Relaxed structures: Immm Li2PdO2(001) on Fm-3m BaTe(100)

9 cells of Li2PdO2(001) on 4 of BaTe(100), with [3-10] along [011]; the film is strained by +3.3% and −4.9% in the plane and +1.1% along its normal. The learned potential PET-MAD placed the film on the substrate, for up to three pairs of terminations. DFT then relaxed up to 6 Å on each side of the interface, with the rest of the substrate held and the rest of the film rigid, and the same atoms of each slab alone.

The interface (24 Ba, 90 Li, 90 O, 45 Pd and 24 Te atoms), relaxed in r2SCAN+rVV10:
273
Lattice="-9.9285 0 0 -4.9642 -9.9285 0 0 0 56" pbc="T T F"
Te -14.888 -9.924 7.133
Te -9.924 -9.924 7.133
Te -9.924 -4.959 7.133
Te -4.959 -4.959 7.133
Ba -12.404 -7.443 7.213
Ba -7.44 -7.443 7.213
Ba -7.44 -2.479 7.213
Ba -2.476 -2.479 7.213
Ba -14.886 -9.923 10.614
Ba -9.922 -9.923 10.614
Te -12.407 -7.44 10.635
Te -7.442 -7.44 10.635
Ba -9.922 -4.959 10.614
Ba -4.958 -4.959 10.614
Te -7.442 -2.476 10.635
Te -2.478 -2.476 10.635
Ba -12.411 -7.446 14.136
Ba -7.446 -7.446 14.136
Te -9.929 -4.964 14.136
Te -4.964 -4.964 14.136
Ba -7.446 -2.482 14.136
Ba -2.482 -2.482 14.136
Te -4.964 0 14.136
Te 0 0 14.136
Te -12.411 -7.446 17.646
Te -7.446 -7.446 17.646
Ba -9.929 -4.964 17.646
Ba -4.964 -4.964 17.646
Te -7.446 -2.482 17.646
Te -2.482 -2.482 17.646
Ba -4.964 0 17.646
Ba 0 0 17.646
Te -9.935 -9.911 21.149
Ba -12.415 -7.43 21.134
Ba -7.453 -7.442 21.106
Ba -7.451 -2.455 21.107
Ba -2.489 -2.466 21.129
Te -4.97 -9.912 21.192
Te -9.93 -4.948 21.159
Te -4.974 -4.948 21.158
Te -7.478 -7.476 24.525
Te -7.432 -2.392 24.525
Te -12.393 -7.375 24.589
Ba -4.982 -4.847 24.647
Te -2.534 -2.483 24.575
Ba -9.948 -9.901 24.671
Ba -4.98 -9.893 24.718
Ba -9.918 -5.014 24.651
Li -7.787 -8.699 27.1
Li -10.75 -7.607 27.134
Li -1.816 -3.183 27.147
Li -7.266 -1.177 27.102
Li -13.27 -6.696 27.15
Li -4.353 -2.247 27.167
O -11.395 -9.394 27.409
O -9.758 -5.999 27.447
O -5.342 -3.854 27.446
O -3.709 -0.46 27.4
O -4.305 -8.292 27.509
O -2.6 -4.934 27.466
O -0.871 -1.568 27.52
O -6.978 -7.119 27.62
O -8.139 -2.737 27.613
Li -6.259 -5.454 27.652
Li -8.9 -4.382 27.744
Li -5.078 -9.888 27.933
Pd -10.032 -9.885 28.807
Pd -12.773 -8.812 28.821
Pd -11.154 -5.471 28.839
Pd -3.959 -4.382 28.843
Pd -2.33 -1.034 28.823
Pd -5.61 -7.673 28.938
Pd -8.403 -6.59 28.899
Pd -6.702 -3.256 28.893
Pd -9.49 -2.165 28.944
O -11.403 -9.338 30.235
O -3.694 -0.494 30.237
O -4.182 -8.271 30.28
O -7.018 -7.1 30.318
O -9.792 -6.005 30.278
O -2.586 -4.92 30.257
O -5.314 -3.821 30.279
O -8.076 -2.736 30.318
O -0.99 -1.56 30.284
Li -7.828 -8.777 30.741
Li -10.59 -7.676 30.732
Li -3.405 -6.584 30.738
Li -1.767 -3.252 30.737
Li -4.508 -2.155 30.732
Li -7.266 -1.058 30.741
Li -5.067 -9.879 30.814
Li -6.17 -5.455 30.78
Li -8.928 -4.376 30.79
Li -10.03 -9.879 31.598
Li -12.771 -8.786 31.626
Li -11.143 -5.466 31.627
Li -3.958 -4.365 31.626
Li -2.327 -1.045 31.63
Li -5.622 -7.668 31.662
Li -8.388 -6.573 31.658
Li -6.71 -3.258 31.659
Li -9.479 -2.16 31.663
O -6.448 -9.322 32.118
O -9.21 -8.233 32.111
O -11.962 -7.125 32.114
O -4.789 -6.02 32.112
O -7.55 -4.916 32.122
O -10.312 -3.809 32.112
O -3.138 -2.707 32.113
O -5.89 -1.596 32.112
O -8.651 -0.508 32.117
Pd -5.068 -9.879 33.507
Pd -7.826 -8.776 33.507
Pd -10.584 -7.673 33.507
Pd -3.413 -6.57 33.507
Pd -6.171 -5.466 33.507
Pd -8.929 -4.363 33.507
Pd -1.758 -3.26 33.507
Pd -4.516 -2.157 33.507
Pd -7.274 -1.054 33.507
O -6.447 -9.329 34.902
O -9.205 -8.226 34.902
O -11.963 -7.122 34.902
O -4.792 -6.019 34.902
O -7.55 -4.916 34.902
O -10.308 -3.813 34.902
O -3.138 -2.71 34.902
O -5.895 -1.607 34.902
O -8.653 -0.504 34.902
Li -10.033 -9.88 35.361
Li -12.791 -8.777 35.361
Li -5.62 -7.674 35.361
Li -8.378 -6.571 35.361
Li -11.136 -5.468 35.361
Li -3.965 -4.365 35.361
Li -6.723 -3.261 35.361
Li -9.481 -2.158 35.361
Li -2.311 -1.055 35.361
Li -5.069 -9.881 36.282
Li -7.827 -8.778 36.282
Li -10.585 -7.675 36.282
Li -3.414 -6.571 36.282
Li -6.172 -5.468 36.282
Li -8.93 -4.365 36.282
Li -1.759 -3.262 36.282
Li -4.517 -2.159 36.282
Li -7.275 -1.056 36.282
O -11.412 -9.33 36.741
O -4.241 -8.227 36.741
O -6.999 -7.123 36.741
O -9.757 -6.02 36.741
O -2.586 -4.917 36.741
O -5.344 -3.814 36.741
O -8.102 -2.711 36.741
O -0.932 -1.608 36.741
O -3.689 -0.505 36.741
Pd -10.032 -9.879 38.136
Pd -12.79 -8.776 38.136
Pd -5.619 -7.673 38.136
Pd -8.377 -6.57 38.136
Pd -11.135 -5.466 38.136
Pd -3.965 -4.363 38.136
Pd -6.723 -3.26 38.136
Pd -9.481 -2.157 38.136
Pd -2.31 -1.054 38.136
O -11.411 -9.329 39.531
O -4.241 -8.226 39.531
O -6.999 -7.122 39.531
O -9.757 -6.019 39.531
O -2.586 -4.916 39.531
O -5.344 -3.813 39.531
O -8.102 -2.71 39.531
O -0.931 -1.607 39.531
O -3.689 -0.504 39.531
Li -5.069 -9.88 39.99
Li -7.827 -8.777 39.99
Li -10.584 -7.674 39.99
Li -3.414 -6.571 39.99
Li -6.172 -5.468 39.99
Li -8.93 -4.365 39.99
Li -1.759 -3.261 39.99
Li -4.517 -2.158 39.99
Li -7.275 -1.055 39.99
Li -10.033 -9.881 40.911
Li -12.791 -8.778 40.911
Li -5.62 -7.675 40.911
Li -8.378 -6.571 40.911
Li -11.136 -5.468 40.911
Li -3.966 -4.365 40.911
Li -6.724 -3.262 40.911
Li -9.482 -2.159 40.911
Li -2.311 -1.056 40.911
O -6.447 -9.33 41.37
O -9.205 -8.227 41.37
O -11.963 -7.123 41.37
O -4.793 -6.02 41.37
O -7.551 -4.917 41.37
O -10.308 -3.814 41.37
O -3.138 -2.711 41.37
O -5.896 -1.608 41.37
O -8.654 -0.505 41.37
Pd -5.068 -9.879 42.765
Pd -7.826 -8.776 42.765
Pd -10.584 -7.673 42.765
Pd -3.413 -6.57 42.765
Pd -6.171 -5.466 42.765
Pd -8.929 -4.363 42.765
Pd -1.758 -3.26 42.765
Pd -4.516 -2.157 42.765
Pd -7.274 -1.054 42.765
O -6.448 -9.331 44.154
O -9.206 -8.228 44.154
O -11.964 -7.125 44.154
O -4.793 -6.022 44.154
O -7.551 -4.919 44.154
O -10.309 -3.815 44.154
O -3.139 -2.712 44.154
O -5.896 -1.609 44.154
O -8.654 -0.506 44.154
Li -10.033 -9.883 44.618
Li -12.791 -8.779 44.618
Li -5.62 -7.676 44.618
Li -8.378 -6.573 44.618
Li -11.136 -5.47 44.618
Li -3.965 -4.367 44.618
Li -6.723 -3.264 44.618
Li -9.481 -2.16 44.618
Li -2.311 -1.057 44.618
Li -5.071 -9.883 45.511
Li -7.829 -8.78 45.511
Li -10.587 -7.677 45.511
Li -3.417 -6.573 45.511
Li -6.175 -5.47 45.511
Li -8.932 -4.367 45.511
Li -1.762 -3.264 45.511
Li -4.52 -2.161 45.511
Li -7.278 -1.058 45.511
O -11.414 -9.332 45.988
O -4.243 -8.228 45.988
O -7.001 -7.125 45.988
O -9.759 -6.022 45.988
O -2.588 -4.919 45.988
O -5.346 -3.816 45.988
O -8.104 -2.713 45.988
O -0.934 -1.609 45.988
O -3.692 -0.506 45.988
Pd -10.034 -9.882 47.395
Pd -12.792 -8.779 47.395
Pd -5.622 -7.676 47.395
Pd -8.38 -6.573 47.395
Pd -11.137 -5.47 47.395
Pd -3.967 -4.367 47.395
Pd -6.725 -3.263 47.395
Pd -9.483 -2.16 47.395
Pd -2.312 -1.057 47.395
O -11.416 -9.335 48.759
O -4.245 -8.232 48.759
O -7.003 -7.129 48.759
O -9.761 -6.026 48.759
O -2.591 -4.923 48.759
O -5.348 -3.819 48.759
O -8.106 -2.716 48.759
O -0.936 -1.613 48.759
O -3.694 -0.51 48.759
Li -5.076 -9.883 48.912
Li -7.834 -8.78 48.912
Li -10.592 -7.677 48.912
Li -3.421 -6.574 48.912
Li -6.179 -5.471 48.912
Li -8.937 -4.367 48.912
Li -1.766 -3.264 48.912
Li -4.524 -2.161 48.912
Li -7.282 -1.058 48.912

The strained slab of Immm Li2PdO2(001) alone (90 Li, 90 O and 45 Pd atoms), relaxed in r2SCAN+rVV10:
225
Lattice="-9.9285 0 0 -4.9642 -9.9285 0 0 0 34.56" pbc="T T F"
Li -5.075 -9.875 6.473
Li -7.832 -8.772 6.473
Li -10.59 -7.67 6.473
Li -3.419 -6.566 6.473
Li -6.178 -5.463 6.472
Li -8.936 -4.36 6.472
Li -1.766 -3.256 6.473
Li -4.524 -2.153 6.473
Li -7.282 -1.05 6.473
O -11.414 -9.326 6.645
O -4.244 -8.222 6.646
O -7.002 -7.119 6.645
O -9.759 -6.016 6.645
O -2.589 -4.913 6.646
O -5.347 -3.81 6.645
O -8.105 -2.707 6.645
O -0.934 -1.603 6.646
O -3.692 -0.5 6.646
Pd -10.035 -9.874 8.018
Pd -12.792 -8.771 8.018
Pd -5.622 -7.668 8.018
Pd -8.38 -6.565 8.018
Pd -11.137 -5.462 8.018
Pd -3.967 -4.358 8.018
Pd -6.725 -3.256 8.018
Pd -9.483 -2.152 8.018
Pd -2.312 -1.049 8.018
O -11.412 -9.319 9.425
O -4.242 -8.216 9.425
O -6.999 -7.113 9.425
O -9.758 -6.01 9.425
O -2.587 -4.907 9.424
O -5.345 -3.804 9.425
O -8.103 -2.7 9.425
O -0.932 -1.597 9.425
O -3.69 -0.494 9.425
Li -5.068 -9.871 9.904
Li -7.826 -8.768 9.904
Li -10.584 -7.665 9.904
Li -3.413 -6.562 9.903
Li -6.171 -5.459 9.903
Li -8.929 -4.356 9.904
Li -1.759 -3.252 9.904
Li -4.516 -2.149 9.903
Li -7.274 -1.046 9.904
Li -10.032 -9.871 10.79
Li -12.79 -8.768 10.79
Li -5.62 -7.664 10.79
Li -8.377 -6.561 10.79
Li -11.135 -5.458 10.789
Li -3.965 -4.355 10.79
Li -6.723 -3.252 10.79
Li -9.481 -2.148 10.79
Li -2.31 -1.045 10.79
O -6.447 -9.319 11.261
O -9.205 -8.216 11.261
O -11.963 -7.112 11.261
O -4.793 -6.009 11.261
O -7.55 -4.906 11.261
O -10.308 -3.803 11.261
O -3.138 -2.7 11.261
O -5.896 -1.597 11.261
O -8.654 -0.494 11.261
Pd -5.068 -9.869 12.653
Pd -7.826 -8.766 12.653
Pd -10.584 -7.663 12.653
Pd -3.413 -6.56 12.653
Pd -6.171 -5.457 12.653
Pd -8.929 -4.354 12.653
Pd -1.758 -3.25 12.653
Pd -4.516 -2.147 12.653
Pd -7.274 -1.044 12.653
O -6.447 -9.319 14.048
O -9.205 -8.216 14.048
O -11.963 -7.113 14.048
O -4.792 -6.01 14.048
O -7.55 -4.906 14.048
O -10.308 -3.803 14.048
O -3.138 -2.7 14.048
O -5.895 -1.597 14.048
O -8.653 -0.494 14.048
Li -10.033 -9.87 14.507
Li -12.791 -8.767 14.507
Li -5.62 -7.664 14.507
Li -8.378 -6.561 14.507
Li -11.136 -5.458 14.507
Li -3.965 -4.355 14.507
Li -6.723 -3.252 14.507
Li -9.481 -2.148 14.507
Li -2.31 -1.045 14.507
Li -5.069 -9.871 15.428
Li -7.827 -8.768 15.428
Li -10.585 -7.665 15.428
Li -3.414 -6.561 15.428
Li -6.172 -5.458 15.428
Li -8.93 -4.355 15.428
Li -1.759 -3.252 15.428
Li -4.517 -2.149 15.428
Li -7.275 -1.046 15.428
O -11.412 -9.32 15.886
O -4.241 -8.217 15.886
O -6.999 -7.114 15.886
O -9.757 -6.011 15.886
O -2.586 -4.907 15.886
O -5.344 -3.804 15.886
O -8.102 -2.701 15.886
O -0.931 -1.598 15.886
O -3.689 -0.495 15.886
Pd -10.032 -9.869 17.282
Pd -12.79 -8.766 17.282
Pd -5.619 -7.663 17.282
Pd -8.377 -6.56 17.282
Pd -11.135 -5.457 17.282
Pd -3.965 -4.354 17.282
Pd -6.723 -3.25 17.282
Pd -9.48 -2.147 17.282
Pd -2.31 -1.044 17.282
O -11.411 -9.319 18.677
O -4.241 -8.216 18.677
O -6.999 -7.113 18.677
O -9.757 -6.01 18.677
O -2.586 -4.906 18.677
O -5.344 -3.803 18.677
O -8.102 -2.7 18.677
O -0.931 -1.597 18.677
O -3.689 -0.494 18.677
Li -5.068 -9.87 19.136
Li -7.826 -8.767 19.136
Li -10.584 -7.664 19.136
Li -3.414 -6.561 19.136
Li -6.172 -5.458 19.136
Li -8.93 -4.355 19.136
Li -1.759 -3.252 19.136
Li -4.517 -2.148 19.136
Li -7.275 -1.045 19.136
Li -10.033 -9.871 20.056
Li -12.791 -8.768 20.056
Li -5.62 -7.665 20.056
Li -8.378 -6.561 20.056
Li -11.136 -5.458 20.056
Li -3.966 -4.355 20.056
Li -6.724 -3.252 20.056
Li -9.482 -2.149 20.056
Li -2.311 -1.046 20.056
O -6.447 -9.32 20.515
O -9.205 -8.217 20.515
O -11.963 -7.114 20.515
O -4.793 -6.011 20.515
O -7.55 -4.907 20.515
O -10.308 -3.804 20.515
O -3.138 -2.701 20.515
O -5.896 -1.598 20.515
O -8.654 -0.495 20.515
Pd -5.068 -9.869 21.91
Pd -7.826 -8.766 21.91
Pd -10.584 -7.663 21.91
Pd -3.413 -6.56 21.91
Pd -6.171 -5.457 21.91
Pd -8.929 -4.354 21.91
Pd -1.758 -3.25 21.91
Pd -4.516 -2.147 21.91
Pd -7.274 -1.044 21.91
O -6.448 -9.321 23.3
O -9.206 -8.218 23.3
O -11.964 -7.115 23.3
O -4.793 -6.012 23.3
O -7.551 -4.909 23.3
O -10.309 -3.805 23.3
O -3.139 -2.702 23.3
O -5.896 -1.599 23.3
O -8.654 -0.496 23.3
Li -10.033 -9.873 23.764
Li -12.79 -8.77 23.764
Li -5.62 -7.666 23.764
Li -8.378 -6.563 23.764
Li -11.136 -5.46 23.764
Li -3.965 -4.357 23.764
Li -6.723 -3.254 23.764
Li -9.481 -2.151 23.764
Li -2.31 -1.047 23.764
Li -5.071 -9.873 24.656
Li -7.829 -8.77 24.656
Li -10.587 -7.667 24.656
Li -3.417 -6.564 24.656
Li -6.175 -5.46 24.656
Li -8.932 -4.357 24.656
Li -1.762 -3.254 24.656
Li -4.52 -2.151 24.656
Li -7.278 -1.048 24.656
O -11.414 -9.322 25.134
O -4.243 -8.219 25.134
O -7.001 -7.115 25.134
O -9.759 -6.012 25.134
O -2.588 -4.909 25.134
O -5.346 -3.806 25.134
O -8.104 -2.703 25.134
O -0.934 -1.599 25.134
O -3.692 -0.496 25.134
Pd -10.034 -9.872 26.541
Pd -12.792 -8.769 26.541
Pd -5.622 -7.666 26.541
Pd -8.379 -6.563 26.541
Pd -11.137 -5.46 26.541
Pd -3.967 -4.357 26.541
Pd -6.725 -3.253 26.541
Pd -9.483 -2.15 26.541
Pd -2.312 -1.047 26.541
O -11.416 -9.325 27.904
O -4.245 -8.222 27.904
O -7.003 -7.119 27.904
O -9.761 -6.016 27.904
O -2.59 -4.913 27.904
O -5.348 -3.809 27.904
O -8.106 -2.706 27.904
O -0.936 -1.603 27.904
O -3.694 -0.5 27.904
Li -5.076 -9.873 28.058
Li -7.834 -8.77 28.058
Li -10.592 -7.667 28.058
Li -3.421 -6.564 28.058
Li -6.179 -5.461 28.058
Li -8.937 -4.358 28.058
Li -1.766 -3.254 28.058
Li -4.524 -2.151 28.058
Li -7.282 -1.048 28.058
